Relaxed structures from a DFT study of the etch step (*Si)GeCl3 + Cl2(g) → *SiCl + GeCl4(g) (Cl2 breaking the last Ge-Si back bond; once the site has reacted with 2 Cl2; Ge in place of the reacting Si atom) on Si(100)-(2×1), with one Cl on each dimer atom

They can include metastable forms and reference structures, such as a clean host or a free molecule. Learned potentials proposed many of the starting structures, and made any amorphous part.

A slab (Cl10GeH16Si55), relaxed in r2SCAN+rVV10 with the first 32 atoms held:
82
Lattice="10.8715 0 0 0 10.8715 0 0 0 25" pbc="T T F"
H 0.805 0.805 6.004
H 6.24 0.804 6
H 1.913 1.913 6.004
H 7.35 1.914 6
H 3.523 3.523 6.004
H 8.958 3.522 6
H 4.63 4.63 6.004
H 10.068 4.632 6
H 0.804 6.24 6
H 6.241 6.241 6.004
H 1.914 7.35 6
H 7.348 7.348 6.004
H 3.522 8.958 6
H 8.959 8.959 6.004
H 4.632 10.068 6
H 10.066 10.066 6.004
Si 0 0 6.927
Si 5.436 0 6.927
Si 2.718 2.718 6.927
Si 8.154 2.718 6.927
Si 0 5.436 6.927
Si 5.436 5.436 6.927
Si 2.718 8.154 6.927
Si 8.154 8.154 6.927
Si 4.077 1.359 8.286
Si 9.513 1.359 8.286
Si 1.359 4.077 8.286
Si 6.795 4.077 8.286
Si 4.077 6.795 8.286
Si 9.513 6.795 8.286
Si 1.359 9.513 8.286
Si 6.795 9.513 8.286
Si 2.724 0.005 9.622
Si 8.131 0.026 9.638
Si 5.459 2.708 9.647
Si 2.695 5.446 9.642
Si 0.024 8.128 9.638
Si 5.432 8.147 9.627
Si 10.847 2.742 9.664
Si 8.175 5.412 9.664
Si 4.076 4.082 10.941
Si 9.512 9.511 10.906
Si 1.366 1.37 10.954
Si 6.788 6.781 10.965
Si 4.083 9.519 10.974
Si 6.811 1.384 11.071
Si 9.505 4.072 11.121
Si 1.347 6.767 11.068
Si 10.821 0.03 12.238
Si 8.206 8.124 12.247
Si 2.796 2.676 12.291
Si 5.358 5.473 12.307
Si 2.681 8.234 12.349
Si 5.479 10.801 12.365
Si 8.091 2.763 12.543
Si 0.045 5.393 12.527
Si 4.048 1.216 13.674
Si 4.144 6.993 13.664
Si 1.229 9.544 13.65
Si 6.934 9.483 13.667
Si 9.577 1.341 13.762
Si 1.519 3.945 13.783
Si 6.577 4.167 13.824
Si 9.444 6.799 13.766
Si 2.209 0.364 14.903
Si 5.974 7.788 14.933
Si 10.349 8.637 14.925
Si 8.704 10.369 14.933
Si 0.564 2.148 14.981
Si 7.587 5.974 14.982
Si 5.202 2.654 15.104
Ge 2.933 5.494 15.052
Cl 6.692 2.036 16.348
Cl 3.588 2.715 16.469
Cl 4.69 5.447 16.478
Cl 1.448 5.959 16.521
Cl 5.549 8.578 16.782
Cl 2.641 10.477 16.766
Cl 0.045 2.562 16.927
Cl 8.15 5.552 16.917
Cl 10.709 8.452 16.938
Cl 8.402 10.565 16.96

A slab (Cl12GeH16Si55), relaxed in r2SCAN+rVV10 with the first 32 atoms held:
84
Lattice="10.8715 0 0 0 10.8715 0 0 0 25" pbc="T T F"
H 0.805 0.805 6.004
H 6.24 0.804 6
H 1.913 1.913 6.004
H 7.35 1.914 6
H 3.523 3.523 6.004
H 8.958 3.522 6
H 4.63 4.63 6.004
H 10.068 4.632 6
H 0.804 6.24 6
H 6.241 6.241 6.004
H 1.914 7.35 6
H 7.348 7.348 6.004
H 3.522 8.958 6
H 8.959 8.959 6.004
H 4.632 10.068 6
H 10.066 10.066 6.004
Si 0 0 6.927
Si 5.436 0 6.927
Si 2.718 2.718 6.927
Si 8.154 2.718 6.927
Si 0 5.436 6.927
Si 5.436 5.436 6.927
Si 2.718 8.154 6.927
Si 8.154 8.154 6.927
Si 4.077 1.359 8.286
Si 9.513 1.359 8.286
Si 1.359 4.077 8.286
Si 6.795 4.077 8.286
Si 4.077 6.795 8.286
Si 9.513 6.795 8.286
Si 1.359 9.513 8.286
Si 6.795 9.513 8.286
Si 8.145 0.022 9.635
Si 10.858 2.721 9.628
Si 8.102 5.447 9.628
Si 2.713 5.461 9.646
Si 0.06 8.121 9.641
Si 5.409 8.153 9.641
Si 5.453 2.716 9.654
Si 2.743 10.851 9.672
Si 9.412 4.034 10.943
Si 9.57 9.531 10.887
Si 1.398 1.412 10.971
Si 4.118 4.141 10.966
Si 6.744 6.805 10.999
Si 6.777 1.344 11.056
Si 1.409 6.792 11.097
Si 4.063 9.433 11.083
Si 10.755 5.4 12.23
Si 8.189 8.198 12.187
Si 0.064 10.86 12.248
Si 2.786 2.807 12.307
Si 8.131 2.705 12.443
Si 5.391 5.464 12.441
Si 5.445 10.795 12.403
Si 2.778 8.102 12.623
Si 4.024 1.309 13.642
Si 1.156 3.989 13.561
Si 9.47 6.834 13.575
Si 9.57 1.27 13.657
Si 6.969 9.512 13.683
Si 6.767 4.128 13.781
Si 1.334 9.567 13.783
Si 4.287 6.847 14.083
Si 2.191 0.557 14.947
Si 0.443 2.196 14.865
Cl 1.321 5.568 14.947
Si 7.81 5.906 14.931
Si 10.383 8.577 14.862
Si 8.787 10.357 14.92
Si 5.304 2.707 14.969
Si 6.273 7.759 15.019
Cl 3.639 3.525 15.906
Cl 6.341 1.755 16.436
Ge 3.632 6.302 16.471
Cl 8.617 5.323 16.722
Cl 0.051 2.823 16.771
Cl 10.73 8.044 16.809
Cl 3.208 8.413 16.781
Cl 6.419 8.659 16.87
Cl 8.86 10.86 16.918
Cl 2.606 0.48 16.958
Cl 5.469 5.693 17.479
Cl 2.246 5.532 17.964

A slab (Cl10H16Si55), relaxed in r2SCAN+rVV10 with the first 32 atoms held:
81
Lattice="10.8715 0 0 0 10.8715 0 0 0 25" pbc="T T F"
H 0.805 0.805 6.004
H 6.24 0.804 6
H 1.913 1.913 6.004
H 7.35 1.914 6
H 3.523 3.523 6.004
H 8.958 3.522 6
H 4.63 4.63 6.004
H 10.068 4.632 6
H 0.804 6.24 6
H 6.241 6.241 6.004
H 1.914 7.35 6
H 7.348 7.348 6.004
H 3.522 8.958 6
H 8.959 8.959 6.004
H 4.632 10.068 6
H 10.066 10.066 6.004
Si 0 0 6.927
Si 5.436 0 6.927
Si 2.718 2.718 6.927
Si 8.154 2.718 6.927
Si 0 5.436 6.927
Si 5.436 5.436 6.927
Si 2.718 8.154 6.927
Si 8.154 8.154 6.927
Si 4.077 1.359 8.286
Si 9.513 1.359 8.286
Si 1.359 4.077 8.286
Si 6.795 4.077 8.286
Si 4.077 6.795 8.286
Si 9.513 6.795 8.286
Si 1.359 9.513 8.286
Si 6.795 9.513 8.286
Si 8.13 0.02 9.644
Si 10.857 2.73 9.627
Si 2.711 5.45 9.636
Si 0.037 8.123 9.637
Si 2.745 10.854 9.616
Si 5.454 2.711 9.657
Si 8.123 5.433 9.673
Si 5.428 8.164 9.653
Si 1.35 1.323 10.9
Si 9.512 9.489 10.903
Si 4.072 4.092 10.958
Si 9.502 4.063 11.027
Si 6.703 6.766 11.04
Si 4.134 9.578 11.031
Si 6.791 1.365 11.08
Si 1.412 6.804 11.061
Si 2.727 2.669 12.202
Si 8.16 8.144 12.243
Si 10.865 10.845 12.234
Si 0.003 5.42 12.378
Si 2.79 8.24 12.386
Si 5.459 0.03 12.527
Si 8.163 2.714 12.452
Si 5.282 5.425 12.462
Si 1.24 3.819 13.556
Si 9.522 1.215 13.708
Si 6.773 4.133 13.746
Si 9.499 6.82 13.65
Si 1.352 9.577 13.677
Si 3.99 1.469 13.775
Si 6.982 9.505 13.753
Si 4.221 7.11 13.883
Si 2.191 0.499 14.947
Si 0.403 2.111 14.887
Si 7.767 5.909 14.933
Si 10.492 8.545 14.862
Cl 2.456 4.602 15.015
Si 6.197 7.723 14.989
Si 8.831 10.257 14.971
Si 5.42 2.81 15.126
Cl 3.031 7.412 15.598
Cl 6.492 1.319 16.049
Cl 4.871 3.962 16.742
Cl 10.844 2.787 16.778
Cl 8.296 5.374 16.844
Cl 0.051 7.933 16.778
Cl 2.672 0.043 16.894
Cl 5.921 8.227 16.963
Cl 8.803 10.534 17.019

A slab (Cl10H16Si55), relaxed in r2SCAN+rVV10 with the first 32 atoms held:
81
Lattice="10.8715 0 0 0 10.8715 0 0 0 25" pbc="T T F"
H 0.805 0.805 6.004
H 6.24 0.804 6
H 1.913 1.913 6.004
H 7.35 1.914 6
H 3.523 3.523 6.004
H 8.958 3.522 6
H 4.63 4.63 6.004
H 10.068 4.632 6
H 0.804 6.24 6
H 6.241 6.241 6.004
H 7.348 7.348 6.004
H 1.914 7.35 6
H 3.522 8.958 6
H 8.959 8.959 6.004
H 4.632 10.068 6
H 10.066 10.066 6.004
Si 0 0 6.927
Si 5.436 0 6.927
Si 2.718 2.718 6.927
Si 8.154 2.718 6.927
Si 0 5.436 6.927
Si 5.436 5.436 6.927
Si 2.718 8.154 6.927
Si 8.154 8.154 6.927
Si 4.077 1.359 8.286
Si 9.513 1.359 8.286
Si 1.359 4.077 8.286
Si 6.795 4.077 8.286
Si 4.077 6.795 8.286
Si 9.513 6.795 8.286
Si 1.359 9.513 8.286
Si 6.795 9.513 8.286
Si 8.142 0.012 9.638
Si 10.861 2.73 9.636
Si 2.716 5.438 9.632
Si 0.045 8.109 9.636
Si 5.424 8.164 9.635
Si 2.719 0.036 9.653
Si 5.455 2.7 9.66
Si 8.119 5.435 9.653
Si 9.535 9.492 10.894
Si 1.371 1.429 11.012
Si 9.468 4.048 10.996
Si 4.072 4.082 10.962
Si 6.727 6.783 11.01
Si 4.105 9.556 10.995
Si 6.805 1.35 11.07
Si 1.396 6.757 11.058
Si 8.185 8.14 12.233
Si 0.014 10.842 12.234
Si 2.746 2.818 12.399
Si 5.339 5.409 12.396
Si 10.832 5.367 12.355
Si 2.786 8.192 12.355
Si 8.179 2.689 12.458
Si 5.466 10.845 12.454
Si 9.5 6.797 13.648
Si 1.356 9.524 13.648
Si 9.542 1.185 13.72
Si 4.042 1.374 13.721
Si 6.776 4.114 13.724
Si 6.97 9.484 13.717
Si 1.102 3.892 13.794
Si 4.262 7.049 13.789
Si 2.267 0.393 14.918
Si 0.454 1.961 14.949
Si 7.758 5.89 14.919
Si 6.19 7.704 14.947
Si 10.479 8.546 14.859
Si 5.353 2.797 15.035
Si 8.783 10.242 14.958
Cl 1.011 5.069 15.503
Cl 3.086 7.115 15.499
Cl 4.121 4.005 16.145
Cl 6.463 1.698 16.349
Cl 8.256 5.338 16.835
Cl 0.097 8.061 16.798
Cl 2.823 10.762 16.832
Cl 10.845 2.318 16.915
Cl 5.828 8.191 16.91
Cl 8.581 10.443 16.998

A slab (Cl12GeH16Si55), relaxed in r2SCAN+rVV10 with the first 32 atoms held:
84
Lattice="10.8715 0 0 0 10.8715 0 0 0 30" pbc="T T F"
H 0.805 0.805 6.004
H 6.24 0.804 6
H 1.913 1.913 6.004
H 7.35 1.914 6
H 3.523 3.523 6.004
H 8.958 3.522 6
H 4.63 4.63 6.004
H 10.068 4.632 6
H 0.804 6.24 6
H 6.241 6.241 6.004
H 1.914 7.35 6
H 7.348 7.348 6.004
H 3.522 8.958 6
H 8.959 8.959 6.004
H 4.632 10.068 6
H 10.066 10.066 6.004
Si 0 0 6.927
Si 5.436 0 6.927
Si 2.718 2.718 6.927
Si 8.154 2.718 6.927
Si 0 5.436 6.927
Si 5.436 5.436 6.927
Si 2.718 8.154 6.927
Si 8.154 8.154 6.927
Si 4.077 1.359 8.286
Si 9.513 1.359 8.286
Si 1.359 4.077 8.286
Si 6.795 4.077 8.286
Si 4.077 6.795 8.286
Si 9.513 6.795 8.286
Si 1.359 9.513 8.286
Si 6.795 9.513 8.286
Si 8.145 0.022 9.635
Si 10.858 2.721 9.628
Si 8.102 5.447 9.628
Si 2.713 5.461 9.646
Si 0.06 8.121 9.641
Si 5.409 8.153 9.641
Si 5.453 2.716 9.654
Si 2.742 10.851 9.672
Si 9.412 4.034 10.943
Si 9.57 9.531 10.887
Si 1.398 1.412 10.971
Si 4.118 4.141 10.966
Si 6.744 6.805 10.999
Si 6.777 1.344 11.056
Si 1.409 6.792 11.097
Si 4.063 9.433 11.083
Si 10.755 5.4 12.23
Si 8.189 8.198 12.187
Si 0.064 10.86 12.248
Si 2.786 2.807 12.307
Si 8.131 2.705 12.443
Si 5.391 5.464 12.441
Si 5.445 10.795 12.403
Si 2.778 8.102 12.623
Si 4.024 1.309 13.642
Si 1.157 3.989 13.561
Si 9.47 6.834 13.575
Si 9.57 1.27 13.657
Si 6.969 9.512 13.683
Si 6.767 4.128 13.78
Si 1.334 9.567 13.783
Si 4.287 6.846 14.083
Si 2.191 0.557 14.947
Si 0.443 2.196 14.865
Cl 1.321 5.568 14.947
Si 7.81 5.906 14.931
Si 10.383 8.577 14.862
Si 8.787 10.357 14.92
Si 5.304 2.707 14.968
Si 6.273 7.759 15.019
Cl 3.639 3.525 15.907
Cl 6.342 1.755 16.436
Ge 3.632 6.302 16.471
Cl 8.617 5.323 16.722
Cl 0.051 2.823 16.771
Cl 10.73 8.044 16.809
Cl 3.208 8.413 16.78
Cl 6.418 8.659 16.87
Cl 8.86 10.859 16.918
Cl 2.607 0.48 16.958
Cl 5.469 5.693 17.479
Cl 2.246 5.532 17.964

A slab (Cl14GeH16Si55), relaxed in r2SCAN+rVV10 with the first 32 atoms held:
86
Lattice="10.8715 0 0 0 10.8715 0 0 0 30" pbc="T T F"
H 0.805 0.805 6.004
H 6.24 0.804 6
H 1.913 1.913 6.004
H 7.35 1.914 6
H 3.523 3.523 6.004
H 8.958 3.522 6
H 4.63 4.63 6.004
H 10.068 4.632 6
H 0.804 6.24 6
H 6.241 6.241 6.004
H 1.914 7.35 6
H 7.348 7.348 6.004
H 3.522 8.958 6
H 8.959 8.959 6.004
H 4.632 10.068 6
H 10.066 10.066 6.004
Si 0 0 6.927
Si 5.436 0 6.927
Si 2.718 2.718 6.927
Si 8.154 2.718 6.927
Si 0 5.436 6.927
Si 5.436 5.436 6.927
Si 2.718 8.154 6.927
Si 8.154 8.154 6.927
Si 4.077 1.359 8.286
Si 9.513 1.359 8.286
Si 1.359 4.077 8.286
Si 6.795 4.077 8.286
Si 4.077 6.795 8.286
Si 9.513 6.795 8.286
Si 1.359 9.513 8.286
Si 6.795 9.513 8.286
Si 8.144 0.023 9.636
Si 10.858 2.721 9.628
Si 8.103 5.446 9.627
Si 2.713 5.461 9.647
Si 0.06 8.122 9.641
Si 5.408 8.153 9.641
Si 5.453 2.716 9.654
Si 2.742 10.851 9.672
Si 9.412 4.033 10.943
Si 9.57 9.531 10.887
Si 1.398 1.412 10.971
Si 4.117 4.139 10.966
Si 6.745 6.804 10.996
Si 6.776 1.345 11.057
Si 1.408 6.792 11.097
Si 4.063 9.435 11.083
Si 10.754 5.399 12.232
Si 8.188 8.197 12.185
Si 0.064 10.86 12.249
Si 2.786 2.806 12.309
Si 8.131 2.705 12.445
Si 5.395 5.462 12.436
Si 5.442 10.798 12.406
Si 2.777 8.104 12.621
Si 4.021 1.31 13.65
Si 1.157 3.988 13.562
Si 9.468 6.833 13.575
Si 9.571 1.271 13.658
Si 6.971 9.515 13.68
Si 6.766 4.129 13.783
Si 1.333 9.568 13.784
Si 4.294 6.848 14.07
Si 0.441 2.198 14.869
Cl 1.328 5.569 14.946
Si 7.808 5.908 14.935
Si 10.381 8.577 14.859
Si 8.788 10.358 14.92
Si 2.187 0.557 14.956
Si 5.304 2.708 14.974
Si 6.272 7.764 15.016
Cl 3.645 3.521 15.928
Cl 6.351 1.751 16.432
Ge 3.638 6.302 16.456
Cl 8.605 5.327 16.729
Cl 3.195 8.413 16.727
Cl 0.046 2.83 16.772
Cl 10.722 8.045 16.805
Cl 6.402 8.671 16.864
Cl 8.864 10.856 16.919
Cl 2.589 0.471 16.969
Cl 5.457 5.713 17.501
Cl 2.241 5.542 17.969
Cl 1.531 7.882 19.87
Cl 0.905 9.447 20.948

A slab (Cl14GeH16Si55), relaxed in r2SCAN+rVV10 with the first 32 atoms held:
86
Lattice="10.8715 0 0 0 10.8715 0 0 0 30" pbc="T T F"
H 0.805 0.805 6.004
H 6.24 0.804 6
H 1.913 1.913 6.004
H 7.35 1.914 6
H 3.523 3.523 6.004
H 8.958 3.522 6
H 4.63 4.63 6.004
H 10.068 4.632 6
H 0.804 6.24 6
H 6.241 6.241 6.004
H 1.914 7.35 6
H 7.348 7.348 6.004
H 3.522 8.958 6
H 8.959 8.959 6.004
H 4.632 10.068 6
H 10.066 10.066 6.004
Si 0 0 6.927
Si 5.436 0 6.927
Si 2.718 2.718 6.927
Si 8.154 2.718 6.927
Si 0 5.436 6.927
Si 5.436 5.436 6.927
Si 2.718 8.154 6.927
Si 8.154 8.154 6.927
Si 4.077 1.359 8.286
Si 9.513 1.359 8.286
Si 1.359 4.077 8.286
Si 6.795 4.077 8.286
Si 4.077 6.795 8.286
Si 9.513 6.795 8.286
Si 1.359 9.513 8.286
Si 6.795 9.513 8.286
Si 8.144 0.022 9.636
Si 10.858 2.721 9.629
Si 8.105 5.445 9.626
Si 2.713 5.461 9.646
Si 0.058 8.122 9.641
Si 5.409 8.153 9.64
Si 5.453 2.715 9.653
Si 2.741 10.853 9.672
Si 9.413 4.034 10.948
Si 9.568 9.531 10.888
Si 1.396 1.413 10.974
Si 4.116 4.137 10.963
Si 6.749 6.804 10.994
Si 6.777 1.345 11.057
Si 1.407 6.792 11.095
Si 4.062 9.436 11.081
Si 10.754 5.403 12.237
Si 8.186 8.198 12.188
Si 2.785 2.81 12.312
Si 0.062 10.859 12.251
Si 8.129 2.705 12.448
Si 5.398 5.459 12.428
Si 5.442 10.797 12.405
Si 2.773 8.104 12.616
Si 4.02 1.31 13.646
Si 1.153 3.991 13.57
Si 9.466 6.836 13.58
Si 9.568 1.27 13.659
Si 6.964 9.512 13.684
Si 6.763 4.13 13.786
Si 1.331 9.565 13.787
Si 4.293 6.843 14.052
Si 0.44 2.193 14.87
Si 7.805 5.911 14.938
Si 10.378 8.58 14.867
Si 8.781 10.358 14.921
Si 2.189 0.555 14.952
Si 5.296 2.71 14.976
Cl 1.302 5.565 14.971
Si 6.264 7.762 15.022
Cl 3.618 3.516 15.912
Ge 3.625 6.286 16.418
Cl 6.328 1.765 16.451
Cl 8.615 5.324 16.726
Cl 3.164 8.403 16.66
Cl 0.05 2.816 16.778
Cl 10.709 8.049 16.817
Cl 6.367 8.673 16.87
Cl 8.839 10.857 16.92
Cl 2.606 0.467 16.962
Cl 5.465 5.689 17.431
Cl 2.259 5.558 17.975
Cl 3.496 7.424 20.102
Cl 4.392 8.735 21.325

A slab (Cl14GeH16Si55), relaxed in r2SCAN+rVV10 with the first 32 atoms held:
86
Lattice="10.8715 0 0 0 10.8715 0 0 0 30" pbc="T T F"
H 0.805 0.805 6.004
H 6.24 0.804 6
H 1.913 1.913 6.004
H 7.35 1.914 6
H 3.523 3.523 6.004
H 8.958 3.522 6
H 4.63 4.63 6.004
H 10.068 4.632 6
H 0.804 6.24 6
H 6.241 6.241 6.004
H 1.914 7.35 6
H 7.348 7.348 6.004
H 3.522 8.958 6
H 8.959 8.959 6.004
H 4.632 10.068 6
H 10.066 10.066 6.004
Si 0 0 6.927
Si 5.436 0 6.927
Si 2.718 2.718 6.927
Si 8.154 2.718 6.927
Si 0 5.436 6.927
Si 5.436 5.436 6.927
Si 2.718 8.154 6.927
Si 8.154 8.154 6.927
Si 4.077 1.359 8.286
Si 9.513 1.359 8.286
Si 1.359 4.077 8.286
Si 6.795 4.077 8.286
Si 4.077 6.795 8.286
Si 9.513 6.795 8.286
Si 1.359 9.513 8.286
Si 6.795 9.513 8.286
Si 8.145 0.022 9.636
Si 10.858 2.721 9.628
Si 8.101 5.446 9.627
Si 2.713 5.461 9.646
Si 0.061 8.121 9.641
Si 5.409 8.152 9.641
Si 5.454 2.717 9.654
Si 2.742 10.85 9.672
Si 9.412 4.033 10.942
Si 9.571 9.531 10.887
Si 1.398 1.411 10.971
Si 4.118 4.141 10.966
Si 6.744 6.804 11
Si 6.778 1.344 11.055
Si 1.409 6.792 11.098
Si 4.063 9.433 11.083
Si 10.754 5.399 12.23
Si 8.189 8.197 12.186
Si 0.064 10.86 12.249
Si 2.788 2.806 12.307
Si 8.132 2.704 12.443
Si 5.391 5.463 12.442
Si 5.444 10.796 12.402
Si 2.778 8.103 12.623
Si 4.024 1.309 13.643
Si 1.157 3.987 13.559
Si 9.471 6.834 13.575
Si 9.572 1.27 13.658
Si 6.971 9.515 13.681
Si 6.768 4.127 13.78
Si 1.335 9.568 13.786
Si 4.289 6.849 14.082
Si 0.443 2.197 14.867
Cl 1.326 5.57 14.941
Si 7.81 5.906 14.931
Si 10.383 8.577 14.863
Si 8.788 10.358 14.921
Si 2.192 0.559 14.951
Si 5.307 2.706 14.969
Si 6.275 7.761 15.015
Cl 3.648 3.53 15.91
Cl 6.344 1.75 16.435
Ge 3.62 6.313 16.472
Cl 8.608 5.326 16.726
Cl 0.048 2.827 16.771
Cl 10.729 8.041 16.808
Cl 3.205 8.422 16.775
Cl 6.418 8.655 16.867
Cl 8.86 10.856 16.921
Cl 2.607 0.486 16.962
Cl 5.459 5.695 17.501
Cl 2.239 5.538 17.961
Cl 4.974 7.461 19.984
Cl 4.58 8.677 21.524

A slab (Cl14GeH16Si55), relaxed in r2SCAN+rVV10 with the first 32 atoms held:
86
Lattice="10.8715 0 0 0 10.8715 0 0 0 30" pbc="T T F"
H 0.805 0.805 6.004
H 6.24 0.804 6
H 1.913 1.913 6.004
H 7.35 1.914 6
H 3.523 3.523 6.004
H 8.958 3.522 6
H 4.63 4.63 6.004
H 10.068 4.632 6
H 0.804 6.24 6
H 6.241 6.241 6.004
H 1.914 7.35 6
H 7.348 7.348 6.004
H 3.522 8.958 6
H 8.959 8.959 6.004
H 4.632 10.068 6
H 10.066 10.066 6.004
Si 0 0 6.927
Si 5.436 0 6.927
Si 2.718 2.718 6.927
Si 8.154 2.718 6.927
Si 0 5.436 6.927
Si 5.436 5.436 6.927
Si 2.718 8.154 6.927
Si 8.154 8.154 6.927
Si 4.077 1.359 8.286
Si 9.513 1.359 8.286
Si 1.359 4.077 8.286
Si 6.795 4.077 8.286
Si 4.077 6.795 8.286
Si 9.513 6.795 8.286
Si 1.359 9.513 8.286
Si 6.795 9.513 8.286
Si 8.131 0.02 9.645
Si 10.856 2.73 9.626
Si 2.711 5.452 9.637
Si 0.038 8.123 9.637
Si 2.746 10.852 9.616
Si 5.454 2.712 9.656
Si 8.122 5.433 9.672
Si 5.427 8.163 9.653
Si 1.349 1.322 10.897
Si 9.513 9.489 10.903
Si 4.074 4.096 10.959
Si 9.501 4.064 11.024
Si 6.704 6.767 11.041
Si 4.133 9.575 11.033
Si 6.79 1.366 11.079
Si 1.412 6.806 11.063
Si 2.726 2.67 12.195
Si 8.162 8.144 12.244
Si 10.867 10.844 12.234
Si 0 5.422 12.376
Si 2.79 8.239 12.395
Si 5.46 0.029 12.523
Si 8.162 2.716 12.451
Si 5.284 5.427 12.467
Si 1.24 3.821 13.547
Si 9.522 1.217 13.704
Si 9.498 6.82 13.655
Si 1.352 9.579 13.681
Si 3.99 1.468 13.764
Si 6.775 4.133 13.751
Si 6.984 9.508 13.751
Si 4.219 7.11 13.896
Si 2.192 0.507 14.941
Si 0.403 2.116 14.88
Si 7.765 5.912 14.941
Si 10.492 8.547 14.865
Cl 2.456 4.617 14.998
Si 6.198 7.731 14.99
Si 8.832 10.26 14.971
Si 5.418 2.803 15.119
Cl 3.043 7.411 15.623
Cl 6.48 1.306 16.042
Cl 4.864 3.948 16.735
Cl 10.835 2.793 16.77
Cl 0.057 7.939 16.78
Cl 2.682 0.078 16.892
Cl 8.285 5.389 16.859
Cl 5.922 8.251 16.96
Cl 8.811 10.543 17.018
Cl 1.919 5.161 18.592
Cl 2.861 8.405 19.302
Cl 5.111 5.823 19.753
Ge 3.075 6.381 19.879
Cl 2.401 6.137 21.869
